Relaxed crystal structures

CoSi (P213), no spin, relaxed in r2SCAN:
{"group": "P2_13", "cell": {"a": 4.383}, "sites": [["Co", "4a", 0.1043, 0.1043, 0.1043], ["Si", "4a", 0.4065, 0.4065, 0.4065]]}
